Relaxed structures from a DFT study of these cases:
- P in place of one Ti atom in the top plane of the Si/Ti-terminated C54-TiSi2(131) surface; axes a < b < c
- P in place of one Ti atom 0.6 Å below the Si/Ti-terminated C54-TiSi2(131) surface; axes a < b < c
- P in place of one Ti atom 2.8 Å below the Si/Ti-terminated C54-TiSi2(131) surface; axes a < b < c
- P in place of one Ti atom 4.6 Å below the Si/Ti-terminated C54-TiSi2(131) surface; axes a < b < c

They can include metastable forms, forms that only their symmetry keeps from distorting, and reference structures, such as a clean host or a free molecule. Many lattices were held, and may come from another functional. Learned potentials proposed many of the starting structures, and made any amorphous part.

A slab (1 P, 40 Si and 19 Ti atoms), relaxed in rev-vdW-DF2 with the first 18 atoms held:
60
Lattice="8.3057 0 0 -4.139 8.8658 0 0 0 23.3" pbc="T T F"
Si -1.577 3.965 5.5
Si 1.216 3.954 5.54
Ti 3.972 3.96 5.52
Ti -2.25 8.393 5.52
Si 0.507 8.398 5.5
Si 3.299 8.387 5.54
Si 0.493 1.588 6.075
Si 3.285 1.577 6.115
Ti 6.042 1.582 6.095
Ti -0.18 6.015 6.095
Si 2.576 6.021 6.075
Si 5.368 6.01 6.115
Ti -0.194 3.316 7.821
Si 2.562 3.321 7.801
Si 5.355 3.31 7.841
Si -0.868 7.743 7.841
Ti 1.889 7.749 7.821
Si 4.646 7.754 7.801
Si 4.607 0.955 8.326
Si -1.61 5.389 8.324
Ti 1.863 0.94 8.361
Si 7.425 0.931 8.379
Si 1.2 5.361 8.387
Ti 3.95 5.371 8.378
Si 1.17 2.664 10.124
Ti 3.944 2.686 10.1
Si 6.709 2.664 10.078
Ti -2.269 7.1 10.109
Si 0.484 7.097 10.092
Si 3.263 7.084 10.138
Si 0.456 0.293 10.649
Si 3.264 0.301 10.691
Ti 6.013 0.28 10.704
Ti -0.216 4.727 10.69
Si 2.539 4.738 10.685
Si 5.345 4.729 10.693
Ti -0.202 2.007 12.433
Si 2.534 2.047 12.363
Si 5.34 2.029 12.412
Si 4.656 6.445 12.447
Si -0.837 6.441 12.482
Ti 1.873 6.464 12.469
Ti -2.304 8.541 12.925
Si 0.349 8.579 12.867
Si -1.621 4.081 12.962
Ti 3.951 4.067 12.96
Si 3.334 8.492 12.97
Si 1.212 4.061 13.069
Si 6.58 1.54 14.549
Si 1.167 1.404 14.723
Ti 3.932 1.483 14.663
Ti -2.18 5.876 14.687
Si 0.362 5.853 14.697
Si 3.623 5.662 14.951
P 2.109 7.344 14.997
Ti -0.236 3.456 15.271
Si 2.515 3.538 15.272
Si 5.285 3.585 15.347
Si -0.94 8.034 15.28
Si -3.376 7.974 15.363

A slab (1 P, 40 Si and 19 Ti atoms), relaxed in rev-vdW-DF2 with the first 18 atoms held:
60
Lattice="8.3057 0 0 -4.139 8.8658 0 0 0 23.3" pbc="T T F"
Si -1.577 3.965 5.5
Si 1.216 3.954 5.54
Ti 3.972 3.96 5.52
Ti -2.25 8.393 5.52
Si 0.507 8.398 5.5
Si 3.299 8.387 5.54
Si 0.493 1.588 6.075
Si 3.285 1.577 6.115
Ti 6.042 1.582 6.095
Ti -0.18 6.015 6.095
Si 2.576 6.021 6.075
Si 5.368 6.01 6.115
Ti -0.194 3.316 7.821
Si 2.562 3.321 7.801
Si 5.355 3.31 7.841
Si -0.868 7.743 7.841
Ti 1.889 7.749 7.821
Si 4.646 7.754 7.801
Si 4.61 0.958 8.317
Si -1.609 5.388 8.327
Ti 1.86 0.94 8.361
Si 7.423 0.931 8.377
Si 1.2 5.36 8.386
Ti 3.951 5.372 8.382
Si 1.177 2.666 10.127
Ti 3.954 2.684 10.104
Si 6.715 2.666 10.084
Ti -2.272 7.098 10.113
Si 0.479 7.094 10.089
Si 3.262 7.088 10.137
Si 0.445 0.299 10.642
Si 3.223 0.315 10.624
Ti 6.01 0.285 10.677
Ti -0.202 4.728 10.71
Si 2.543 4.739 10.685
Si 5.356 4.723 10.693
Ti -0.193 2.007 12.437
Si 2.526 2.036 12.369
Si 5.353 2.018 12.41
Si 4.652 6.426 12.434
Si -0.849 6.423 12.523
Ti 1.856 6.475 12.489
Si 0.328 8.577 12.752
Ti 3.955 4.058 12.945
Ti -2.313 8.524 12.931
Si -1.609 4.067 12.97
Si 3.322 8.507 12.97
Si 1.23 4.051 13.079
Ti 3.947 1.378 14.621
Si 6.6 1.563 14.578
Ti -2.204 5.813 14.71
Si 3.328 5.754 14.71
Si 0.437 5.884 14.696
Si 1.221 1.358 14.795
P 1.431 8.277 14.882
Si 2.54 3.485 15.241
Si 4.627 7.872 15.203
Ti -0.223 3.455 15.251
Si 5.197 3.54 15.328
Si -1.254 8.09 15.429

A slab (1 P, 40 Si and 19 Ti atoms), relaxed in rev-vdW-DF2 with the first 18 atoms held:
60
Lattice="8.3057 0 0 -4.139 8.8658 0 0 0 23.3" pbc="T T F"
Si -1.577 3.965 5.5
Si 1.216 3.954 5.54
Ti 3.972 3.96 5.52
Ti -2.25 8.393 5.52
Si 0.507 8.398 5.5
Si 3.299 8.387 5.54
Si 0.493 1.588 6.075
Si 3.285 1.577 6.115
Ti 6.042 1.582 6.095
Ti -0.18 6.015 6.095
Si 2.576 6.021 6.075
Si 5.368 6.01 6.115
Ti -0.194 3.316 7.821
Si 2.562 3.321 7.801
Si 5.355 3.31 7.841
Si -0.868 7.743 7.841
Ti 1.889 7.749 7.821
Si 4.646 7.754 7.801
Si 4.61 0.955 8.33
Si -1.608 5.388 8.326
Ti 1.867 0.938 8.36
Si 7.422 0.935 8.384
Si 1.2 5.366 8.386
Ti 3.951 5.375 8.379
Si 1.17 2.657 10.119
Ti 3.946 2.677 10.102
Si 6.698 2.675 10.074
Ti -2.275 7.104 10.103
Si 0.489 7.105 10.091
Si 3.268 7.092 10.152
Si 0.469 0.278 10.677
Si 3.271 0.291 10.701
Ti 6.016 0.3 10.688
Ti -0.212 4.731 10.69
Si 2.547 4.731 10.674
Si 5.329 4.736 10.711
Ti -0.237 2.007 12.38
Si 2.558 2.03 12.368
Si 5.35 2.028 12.448
Ti 1.849 6.445 12.424
Si -0.853 6.454 12.449
Si 4.616 6.483 12.461
Si -1.621 4.08 12.944
Si 0.433 8.546 12.908
Si 1.179 4.029 13.001
Ti 3.923 4.094 13.012
Ti -2.278 8.525 13.005
Si 3.257 8.505 13.033
Si 6.612 1.412 14.604
Si 1.084 1.471 14.64
Ti 3.912 1.441 14.698
Ti -2.268 5.824 14.678
Si 0.449 5.831 14.654
Si 3.04 5.835 14.73
Ti -0.291 3.466 15.225
Si 2.478 3.491 15.231
Si 5.319 3.484 15.248
Si -0.614 7.898 15.276
Si -2.906 8.2 15.613
P 4.301 6.464 16.483

A slab (1 P, 40 Si and 19 Ti atoms), relaxed in rev-vdW-DF2 with the first 18 atoms held:
60
Lattice="8.3057 0 0 -4.139 8.8658 0 0 0 23.3" pbc="T T F"
Si -1.577 3.965 5.5
Si 1.216 3.954 5.54
Ti 3.972 3.96 5.52
Ti -2.25 8.393 5.52
Si 0.507 8.398 5.5
Si 3.299 8.387 5.54
Si 0.493 1.588 6.075
Si 3.285 1.577 6.115
Ti 6.042 1.582 6.095
Ti -0.18 6.015 6.095
Si 2.576 6.021 6.075
Si 5.368 6.01 6.115
Ti -0.194 3.316 7.821
Si 2.562 3.321 7.801
Si 5.355 3.31 7.841
Si -0.868 7.743 7.841
Ti 1.889 7.749 7.821
Si 4.646 7.754 7.801
Si 4.609 0.957 8.32
Si -1.612 5.389 8.321
Ti 1.866 0.94 8.368
Si 7.423 0.928 8.377
Si 1.201 5.367 8.374
Ti 3.945 5.376 8.352
Si 1.193 2.662 10.14
Ti 3.96 2.665 10.114
Si 6.711 2.658 10.081
Ti -2.278 7.108 10.092
Si 0.476 7.1 10.086
Si 3.286 7.095 10.136
Si 0.477 0.308 10.672
Si 3.245 0.297 10.683
Ti 6.005 0.293 10.685
Ti -0.216 4.722 10.698
Si 2.558 4.73 10.657
Si 5.354 4.721 10.693
Si 4.584 6.471 12.27
Ti -0.204 2.037 12.425
Si 2.574 2.021 12.401
Si 5.373 2.047 12.445
Si -0.852 6.496 12.352
Ti 1.856 6.478 12.396
Si -1.622 4.12 12.919
Si 1.239 4.049 13.028
Ti 3.926 4.094 13.004
Si 0.442 8.538 12.996
Si 3.316 8.482 13.032
Ti -2.29 8.485 13.064
Si 6.605 1.441 14.534
Si 1.31 1.472 14.692
Ti 4.022 1.565 14.682
Si 0.52 5.813 14.66
Si 3.118 5.809 14.664
Si 5.657 4.357 15.053
P -2.345 6.792 15.172
Ti 1.866 7.861 15.173
Ti -0.219 3.435 15.253
Si 2.471 3.502 15.392
Si -0.631 8.124 15.447
Si 4.342 8.279 15.35

A slab (1 P, 40 Si and 19 Ti atoms), relaxed in rev-vdW-DF2 with the first 18 atoms held:
60
Lattice="8.3057 0 0 -4.139 8.8658 0 0 0 23.3" pbc="T T F"
Si -1.577 3.965 5.5
Si 1.216 3.954 5.54
Ti 3.972 3.96 5.52
Ti -2.25 8.393 5.52
Si 0.507 8.398 5.5
Si 3.299 8.387 5.54
Si 0.493 1.588 6.075
Si 3.285 1.577 6.115
Ti 6.042 1.582 6.095
Ti -0.18 6.015 6.095
Si 2.576 6.021 6.075
Si 5.368 6.01 6.115
Ti -0.194 3.316 7.821
Si 2.562 3.321 7.801
Si 5.355 3.31 7.841
Si -0.868 7.743 7.841
Ti 1.889 7.749 7.821
Si 4.646 7.754 7.801
Si 4.607 0.957 8.317
Si -1.614 5.391 8.326
Ti 1.866 0.941 8.363
Si 7.422 0.931 8.375
Si 1.196 5.369 8.379
Ti 3.947 5.374 8.355
Si 1.185 2.664 10.138
Ti 3.962 2.666 10.11
Si 6.711 2.67 10.09
Ti -2.27 7.1 10.122
Si 0.476 7.097 10.088
Si 3.291 7.092 10.138
Si 2.559 4.73 10.633
Si 0.475 0.302 10.664
Si 3.246 0.295 10.677
Ti 6.003 0.298 10.675
Ti -0.213 4.731 10.703
Si 5.351 4.724 10.72
Ti -0.223 2.032 12.42
Si 2.572 2.027 12.379
Ti 1.863 6.452 12.363
Si 4.599 6.47 12.369
Si 5.352 2.017 12.462
Si -0.874 6.468 12.49
Si 0.457 8.524 12.937
Si 1.216 4.049 13.011
Si -1.624 4.116 12.965
Ti 3.905 4.084 12.969
Si 3.24 8.495 12.956
Ti -2.315 8.551 13.04
Si 1.264 1.568 14.639
Si 0.447 5.791 14.6
Ti 3.984 1.383 14.708
Si 6.607 1.456 14.651
Si 3.097 5.763 14.677
Si 5.433 3.969 15.066
Si 4.39 8.157 15.082
Si -0.971 7.679 15.165
Ti 1.792 7.856 15.177
Ti -0.277 3.495 15.285
Si 2.607 3.441 15.482
P -1.539 5.361 16.31

A slab (1 P, 40 Si and 19 Ti atoms), relaxed in rev-vdW-DF2 with the first 18 atoms held:
60
Lattice="8.3057 0 0 -4.139 8.8658 0 0 0 23.3" pbc="T T F"
Si -1.577 3.965 5.5
Si 1.216 3.954 5.54
Ti 3.972 3.96 5.52
Ti -2.25 8.393 5.52
Si 0.507 8.398 5.5
Si 3.299 8.387 5.54
Si 0.493 1.588 6.075
Si 3.285 1.577 6.115
Ti 6.042 1.582 6.095
Ti -0.18 6.015 6.095
Si 2.576 6.021 6.075
Si 5.368 6.01 6.115
Ti -0.194 3.316 7.821
Si 2.562 3.321 7.801
Si 5.355 3.31 7.841
Si -0.868 7.743 7.841
Ti 1.889 7.749 7.821
Si 4.646 7.754 7.801
Si 4.609 0.956 8.32
Si -1.607 5.388 8.328
Ti 1.862 0.941 8.358
Si 7.419 0.933 8.379
Si 1.204 5.364 8.386
Ti 3.944 5.376 8.37
Si 1.18 2.664 10.12
Ti 3.951 2.68 10.104
Si 6.703 2.665 10.082
Ti -2.271 7.1 10.1
Si 0.496 7.089 10.103
Si 3.296 7.085 10.171
Si 0.467 0.301 10.656
Si 3.262 0.296 10.661
Ti 6.019 0.287 10.663
Ti -0.223 4.72 10.7
Si 2.538 4.744 10.668
Si 5.345 4.726 10.705
Ti -0.22 2.027 12.402
Si 2.564 2.031 12.372
Si 5.388 2.031 12.42
Si -0.872 6.469 12.426
Si 4.66 6.453 12.403
Ti 1.884 6.453 12.491
Si 0.447 8.553 12.897
Si 1.196 4.032 13.019
Si -1.642 4.145 13.015
Ti 3.917 4.069 12.975
Ti -2.285 8.548 12.962
Si 3.328 8.487 13.067
Si 6.593 1.411 14.578
Si 0.35 5.784 14.616
Si 1.151 1.491 14.68
Ti 3.968 1.452 14.659
Si 3.127 5.678 14.77
Si 5.405 3.781 15.093
Si -0.852 7.909 15.209
Ti 1.74 7.855 15.179
Ti -0.32 3.448 15.268
Si 2.519 3.408 15.389
Si -3.176 8.083 15.37
P 3.615 6.967 16.566

A slab (1 P, 40 Si and 19 Ti atoms), relaxed in rev-vdW-DF2 with the first 18 atoms held:
60
Lattice="8.3057 0 0 -4.139 8.8658 0 0 0 23.3" pbc="T T F"
Si -1.577 3.965 5.5
Si 1.216 3.954 5.54
Ti 3.972 3.96 5.52
Ti -2.25 8.393 5.52
Si 0.507 8.398 5.5
Si 3.299 8.387 5.54
Si 0.493 1.588 6.075
Si 3.285 1.577 6.115
Ti 6.042 1.582 6.095
Ti -0.18 6.015 6.095
Si 2.576 6.021 6.075
Si 5.368 6.01 6.115
Ti -0.194 3.316 7.821
Si 2.562 3.321 7.801
Si 5.355 3.31 7.841
Si -0.868 7.743 7.841
Ti 1.889 7.749 7.821
Si 4.646 7.754 7.801
Ti 1.868 0.939 8.337
Si 4.606 0.954 8.319
Si -1.607 5.394 8.321
Si 7.425 0.931 8.369
Si 1.207 5.365 8.393
Ti 3.943 5.378 8.39
Si 1.214 2.645 10.13
Ti 3.944 2.665 10.112
Si 6.72 2.664 10.093
Ti -2.286 7.1 10.1
Si 0.477 7.106 10.082
Si 3.267 7.109 10.163
Si 0.478 0.314 10.631
Si 3.271 0.284 10.695
Ti 6.014 0.316 10.658
Ti -0.207 4.706 10.662
Si 2.49 4.744 10.678
Si 5.33 4.715 10.667
Ti -0.207 2.015 12.425
Si 2.528 2.082 12.39
Si -0.824 6.421 12.421
Si 4.803 6.429 12.382
Si 5.333 2.021 12.453
Si -1.613 4.078 12.93
Si 3.244 8.434 12.885
Si 0.539 8.461 12.871
Si 1.12 4.141 12.999
Ti -2.232 8.508 12.96
Ti 3.907 4.144 13.06
P 2.516 6.003 13.656
Ti 3.962 1.345 14.637
Si 6.613 1.328 14.587
Si 1.236 1.359 14.69
Ti -2.198 5.77 14.687
Ti 1.929 7.738 15.109
Si 4.62 7.872 15.107
Ti -0.271 3.386 15.17
Si 5.304 3.445 15.215
Si -0.791 7.833 15.191
Si 0.355 5.753 15.301
Si 2.5 3.362 15.394
Si 3.641 5.589 15.642

A slab (1 P, 40 Si and 19 Ti atoms), relaxed in rev-vdW-DF2 with the first 18 atoms held:
60
Lattice="8.3057 0 0 -4.139 8.8658 0 0 0 23.3" pbc="T T F"
Si -1.577 3.965 5.5
Si 1.216 3.954 5.54
Ti 3.972 3.96 5.52
Ti -2.25 8.393 5.52
Si 0.507 8.398 5.5
Si 3.299 8.387 5.54
Si 0.493 1.588 6.075
Si 3.285 1.577 6.115
Ti 6.042 1.582 6.095
Ti -0.18 6.015 6.095
Si 2.576 6.021 6.075
Si 5.368 6.01 6.115
Ti -0.194 3.316 7.821
Si 2.562 3.321 7.801
Si 5.355 3.31 7.841
Si -0.868 7.743 7.841
Ti 1.889 7.749 7.821
Si 4.646 7.754 7.801
Ti 1.861 0.951 8.333
Si 4.595 0.965 8.302
Si -1.599 5.376 8.33
Si 7.425 0.933 8.356
Si 1.217 5.352 8.408
Ti 3.95 5.376 8.429
Si 0.44 7.129 10.022
Ti 3.958 2.646 10.15
Si 6.752 2.661 10.105
Ti -2.277 7.072 10.098
Si 3.295 7.149 10.145
Si 1.212 2.647 10.175
Si 0.507 0.301 10.603
Si 3.241 0.262 10.643
Ti 5.989 0.317 10.61
Si 2.57 4.731 10.635
Si 5.389 4.671 10.679
Ti -0.153 4.714 10.759
Ti -0.23 1.879 12.446
Si 2.531 1.954 12.375
Si 4.753 6.342 12.397
Si 5.324 1.966 12.471
Si -0.992 6.35 12.461
P 1.708 5.585 12.629
Si 3.213 8.314 12.719
Si 0.46 8.451 12.753
Si -1.576 3.945 13.003
Ti -2.275 8.442 12.957
Ti 3.867 4.039 13.073
Si 1.202 3.638 13.535
Si 6.568 1.028 14.543
Ti 3.916 1.162 14.641
Ti 1.863 7.298 14.625
Ti -2.299 5.586 14.725
Si 1.113 1.129 14.797
Si 4.395 7.597 14.888
Si -0.698 7.555 14.959
Si 5.166 3.301 15.263
Ti -0.423 3.109 15.36
Si 0.305 5.45 15.38
Si 3.495 5.393 15.471
Si 2.48 3.15 15.615

A slab (1 P, 40 Si and 19 Ti atoms), relaxed in rev-vdW-DF2 with the first 18 atoms held:
60
Lattice="8.3057 0 0 -4.139 8.8658 0 0 0 23.3" pbc="T T F"
Si -1.577 3.965 5.5
Si 1.216 3.954 5.54
Ti 3.972 3.96 5.52
Ti -2.25 8.393 5.52
Si 0.507 8.398 5.5
Si 3.299 8.387 5.54
Si 0.493 1.588 6.075
Si 3.285 1.577 6.115
Ti 6.042 1.582 6.095
Ti -0.18 6.015 6.095
Si 2.576 6.021 6.075
Si 5.368 6.01 6.115
Ti -0.194 3.316 7.821
Si 2.562 3.321 7.801
Si 5.355 3.31 7.841
Si -0.868 7.743 7.841
Ti 1.889 7.749 7.821
Si 4.646 7.754 7.801
Ti 1.86 0.937 8.348
Si 4.607 0.955 8.32
Si -1.606 5.391 8.309
Si 7.423 0.928 8.379
Si 1.212 5.363 8.393
Ti 3.951 5.378 8.399
Si 1.216 2.655 10.131
Ti 3.958 2.662 10.116
Si 6.723 2.656 10.102
Ti -2.297 7.108 10.075
Si 0.494 7.085 10.11
Si 3.258 7.105 10.152
Ti 5.998 0.304 10.649
Ti -0.217 4.7 10.635
Si 0.457 0.305 10.663
Si 3.256 0.271 10.658
Si 5.339 4.721 10.675
Si 2.503 4.773 10.773
Si 2.591 1.961 12.381
Si -0.957 6.435 12.352
Si 4.617 6.429 12.41
Ti -0.183 2.009 12.46
Si 5.389 1.971 12.465
Ti 3.971 4.029 12.936
Si -1.638 4.059 12.901
Si 1.318 4.069 12.921
Si 0.545 8.452 12.918
Si 3.172 8.42 12.98
Ti -2.293 8.484 12.97
P 0.511 5.919 14.156
Ti 3.985 1.387 14.663
Si 6.647 1.418 14.692
Ti -2.123 5.835 14.666
Si 1.264 1.411 14.754
Si 3.482 5.779 14.776
Si 2.55 3.528 15.212
Ti -0.211 3.603 15.165
Ti 1.801 7.763 15.188
Si 4.585 7.938 15.198
Si 5.253 3.559 15.28
Si -1.133 8.093 15.518
Si 0.06 6.066 16.373

A slab (1 P, 40 Si and 19 Ti atoms), relaxed in rev-vdW-DF2 with the first 18 atoms held:
60
Lattice="8.3057 0 0 -4.139 8.8658 0 0 0 23.3" pbc="T T F"
Si -1.577 3.965 5.5
Si 1.216 3.954 5.54
Ti 3.972 3.96 5.52
Ti -2.25 8.393 5.52
Si 0.507 8.398 5.5
Si 3.299 8.387 5.54
Si 0.493 1.588 6.075
Si 3.285 1.577 6.115
Ti 6.042 1.582 6.095
Ti -0.18 6.015 6.095
Si 2.576 6.021 6.075
Si 5.368 6.01 6.115
Ti -0.194 3.316 7.821
Si 2.562 3.321 7.801
Si 5.355 3.31 7.841
Si -0.868 7.743 7.841
Ti 1.889 7.749 7.821
Si 4.646 7.754 7.801
Si 4.557 1.002 8.217
Si 7.458 0.955 8.283
Ti 3.959 5.35 8.347
Si -1.628 5.375 8.321
Ti 1.864 0.946 8.372
Si 1.222 5.348 8.366
Si 0.313 6.995 9.979
Si 1.185 2.691 10.105
Ti 3.949 2.71 10.081
Ti -2.259 7.148 10.105
Si 6.683 2.557 10.155
Si 3.476 6.951 10.184
P 1.88 8.465 10.604
Si 0.57 0.384 10.704
Si 3.166 0.383 10.705
Ti -0.219 4.688 10.685
Si 2.535 4.722 10.673
Si 5.399 4.716 10.687
Si 5.381 2.027 12.306
Si 2.553 2.09 12.403
Ti 1.927 6.49 12.431
Si 4.685 6.49 12.4
Ti -0.166 2.082 12.487
Si -0.847 6.423 12.451
Ti 3.949 4.127 12.948
Si -1.655 4.103 12.953
Ti -2.245 8.567 13.006
Si 1.22 4.116 13.053
Si 0.422 8.449 13.077
Si 3.454 8.498 13.27
Si 6.557 1.485 14.545
Ti 3.963 1.452 14.575
Ti -2.219 5.874 14.68
Si 0.419 5.894 14.711
Si 1.266 1.432 14.789
Si 3.384 5.851 14.765
Ti -0.265 3.467 15.2
Ti 1.874 7.91 15.23
Si 2.56 3.542 15.252
Si 5.228 3.581 15.268
Si -0.879 8.004 15.293
Si -3.681 7.949 15.375

A slab (1 P, 40 Si and 19 Ti atoms), relaxed in rev-vdW-DF2 with the first 18 atoms held:
60
Lattice="8.3057 0 0 -4.139 8.8658 0 0 0 23.3" pbc="T T F"
Si -1.577 3.965 5.5
Si 1.216 3.954 5.54
Ti 3.972 3.96 5.52
Ti -2.25 8.393 5.52
Si 0.507 8.398 5.5
Si 3.299 8.387 5.54
Si 0.493 1.588 6.075
Si 3.285 1.577 6.115
Ti 6.042 1.582 6.095
Ti -0.18 6.015 6.095
Si 2.576 6.021 6.075
Si 5.368 6.01 6.115
Ti -0.194 3.316 7.821
Si 2.562 3.321 7.801
Si 5.355 3.31 7.841
Si -0.868 7.743 7.841
Ti 1.889 7.749 7.821
Si 4.646 7.754 7.801
Si 7.494 0.916 8.238
Si 4.532 0.966 8.211
Si -1.606 5.407 8.324
Ti 1.862 0.941 8.383
Si 1.195 5.375 8.421
Ti 3.95 5.38 8.388
Si 6.736 2.891 9.952
Ti 3.976 2.68 10.118
Ti -2.268 7.119 10.105
Si 1.191 2.7 10.151
Si 0.604 7.191 10.17
Si 3.171 7.189 10.156
Si 0.565 0.315 10.724
Si 3.179 0.318 10.698
Ti -0.185 4.79 10.717
Si 2.558 4.774 10.668
Si 5.318 4.774 10.723
P 6.03 0.996 10.882
Si 2.542 2.072 12.412
Si 4.627 6.518 12.389
Ti -0.24 2.046 12.458
Si -0.917 6.448 12.463
Ti 1.899 6.437 12.514
Si 5.316 2.128 12.674
Si -1.639 4.132 12.968
Ti 3.896 4.163 12.978
Ti -2.28 8.552 13.023
Si 1.185 4.076 13.086
Si 0.385 8.417 13.078
Si 3.4 8.47 13.266
Ti 3.933 1.399 14.648
Si 6.575 1.45 14.738
Ti -2.266 5.835 14.717
Si 0.364 5.876 14.723
Si 1.227 1.426 14.795
Si 3.349 5.843 14.804
Ti -0.287 3.463 15.257
Si 2.515 3.514 15.28
Si 5.198 3.541 15.315
Ti 1.831 7.881 15.255
Si -0.935 7.964 15.321
Si -3.689 7.94 15.372
